Relaxed crystal structures

Ba4HfAs4 (P-43n), relaxed in r2SCAN+rVV10:
{"group": "P-43n", "cell": {"a": 13.602}, "sites": [["Ba", "8e", 0.35, 0.35, 0.35], ["Ba", "24i", 0.3502, 0.1377, 0.0911], ["Hf", "2a", 0, 0, 0], ["Hf", "6c", 0.25, 0.5, 0], ["As", "8e", 0.109, 0.109, 0.109], ["As", "24i", 0.1077, 0.3541, 0.3847]]}

Cs3AsTe3 (P213), relaxed in r2SCAN+rVV10:
{"group": "P2_13", "cell": {"a": 11.091}, "sites": [["Cs", "4a", 0.5708, 0.5708, 0.5708], ["Cs", "4a", 0.8193, 0.8193, 0.8193], ["Cs", "4a", 0.0669, 0.0669, 0.0669], ["As", "4a", 0.2742, 0.2742, 0.2742], ["Te", "12b", 0.051, 0.258, 0.3539]]}

Cs3AsTe3 (C2/c), relaxed in r2SCAN+rVV10:
{"group": "C2/c", "cell": {"a": 17.471, "b": 14.01, "c": 10.264, "beta": 101.31}, "sites": [["Cs", "4e", 0, 0.0783, 0.25], ["Cs", "4e", 0, 0.3927, 0.25], ["Cs", "8f", 0.0972, 0.3155, 0.648], ["Cs", "8f", 0.2127, 0.032, 0.6759], ["As", "8f", 0.1815, 0.2563, 0.0779], ["Te", "8f", 0.0794, 0.1415, 0.9371], ["Te", "8f", 0.1261, 0.4278, 0.0004], ["Te", "8f", 0.1792, 0.2312, 0.3342]]}

Cs5SiAs3 (P-62m), relaxed in r2SCAN:
{"group": "P-62m", "cell": {"a": 9.354, "c": 5.63}, "sites": [["Cs", "2c", "1/3", "2/3", 0], ["Cs", "3g", 0.7204, 0, 0.5], ["Si", "1a", 0, 0, 0], ["As", "3f", 0.2455, 0, 0]]}

Zn3AsP (I41/acd), relaxed in r2SCAN+rVV10:
{"group": "I4_1/acd", "origin": 2, "cell": {"a": 11.475, "c": 23.068}, "sites": [["Zn", "32g", 0.1385, 0.3694, 0.0532], ["Zn", "32g", 0.1074, 0.6447, 0.0671], ["Zn", "32g", 0.1254, 0.1037, 0.0628], ["P", "16e", 0.25, 0.5059, 0], ["P", "16d", 0, 0.25, 0.0034], ["As", "32g", 0.251, 0.2559, 0.1234]]}

MgCd2As2 (I41/acd), relaxed in r2SCAN+rVV10:
{"group": "I4_1/acd", "origin": 2, "cell": {"a": 12.552, "c": 25.07}, "sites": [["Cd", "32g", 0.1394, 0.3713, 0.0537], ["Mg", "32g", 0.119, 0.638, 0.0684], ["Cd", "32g", 0.1149, 0.1124, 0.0644], ["As", "16e", 0.25, 0.5178, 0], ["As", "16d", 0, 0.25, -0.0026], ["As", "32g", 0.2525, 0.2597, 0.1234]]}

Cs2LiAs7 (R3m), relaxed in r2SCAN+rVV10:
{"group": "R3m", "cell": {"a": 7.569, "c": 18.722}, "sites": [["Cs", "3a", 0, 0, 0.473], ["Cs", "3a", 0, 0, 0.6847], ["Li", "3a", 0, 0, 0.1886], ["As", "3a", 0, 0, 0.0457], ["As", "9b", 0.1636, -0.1636, -0.0133], ["As", "9b", 0.1147, -0.1147, 0.8687]]}

Rb3AsTe3 (C2/c), relaxed in r2SCAN+rVV10:
{"group": "C2/c", "cell": {"a": 16.728, "b": 13.563, "c": 10.051, "beta": 100.5}, "sites": [["Rb", "4e", 0, 0.0831, 0.25], ["Rb", "4e", 0, 0.3956, 0.25], ["Rb", "8f", 0.0958, 0.3087, 0.6494], ["Rb", "8f", 0.2194, 0.0269, 0.6862], ["As", "8f", 0.1828, 0.2561, 0.0777], ["Te", "8f", 0.0812, 0.132, 0.938], ["Te", "8f", 0.1201, 0.4295, 0.9936], ["Te", "8f", 0.1786, 0.2334, 0.3395]]}

Rb2AsTe2 (C2/m), relaxed in r2SCAN:
{"group": "C2/m", "cell": {"a": 11.045, "b": 15.33, "c": 5.946, "beta": 122.48}, "sites": [["Rb", "4g", 0, 0.3517, 0], ["Rb", "4h", 0, 0.1701, 0.5], ["As", "4i", 0.1061, 0, 0.2347], ["Te", "8j", 0.239, 0.138, 0.2222]]}

Cs2RbAsTe3 (C2/c), relaxed in r2SCAN+rVV10:
{"group": "C2/c", "cell": {"a": 17.432, "b": 13.684, "c": 10.257, "beta": 100.91}, "sites": [["Cs", "4e", 0, 0.0812, 0.25], ["Cs", "4e", 0, 0.3947, 0.25], ["Cs", "8f", 0.0927, 0.3044, 0.644], ["Rb", "8f", 0.2245, 0.0221, 0.6953], ["As", "8f", 0.1857, 0.2574, 0.0784], ["Te", "8f", 0.0906, 0.1296, 0.9436], ["Te", "8f", 0.1247, 0.4286, 0.9934], ["Te", "8f", 0.1827, 0.2352, 0.3351]]}

Cs3AsTe3 (P21/c), relaxed in r2SCAN+rVV10:
{"group": "P2_1/c", "cell": {"a": 9.862, "b": 13.745, "c": 10.147, "beta": 111.39}, "sites": [["Cs", "4e", 0.4852, 0.1633, 0.5006], ["Cs", "4e", 0.2562, 0.0645, 0.7936], ["Cs", "4e", 0.0742, 0.7862, 0.7071], ["As", "4e", 0.1395, 0.0001, 0.1478], ["Te", "4e", 0.3289, 0.8842, 0.0991], ["Te", "4e", 0.2244, 0.1783, 0.124], ["Te", "4e", 0.1642, 0.9768, 0.4141]]}

Cs3AsTe3 (R3m), relaxed in r2SCAN+rVV10:
{"group": "R3m", "cell": {"a": 11.721, "c": 7.714}, "sites": [["Cs", "9b", -0.202, 0.202, 0.833], ["As", "3a", 0, 0, 0.1402], ["Te", "9b", 0.1173, -0.1173, -0.0009]]}

Cs3AsTe3 (P21/m), relaxed in r2SCAN+rVV10:
{"group": "P2_1/m", "cell": {"a": 6.204, "b": 12.455, "c": 7.905, "beta": 95.86}, "sites": [["Cs", "2e", 0.2161, 0.25, 0.4882], ["Cs", "4f", 0.2487, 0.5477, 0.8383], ["As", "2e", 0.7865, 0.25, 0.8449], ["Te", "2e", 0.1989, 0.25, 0.9779], ["Te", "4f", 0.2708, 0.5843, 0.3562]]}
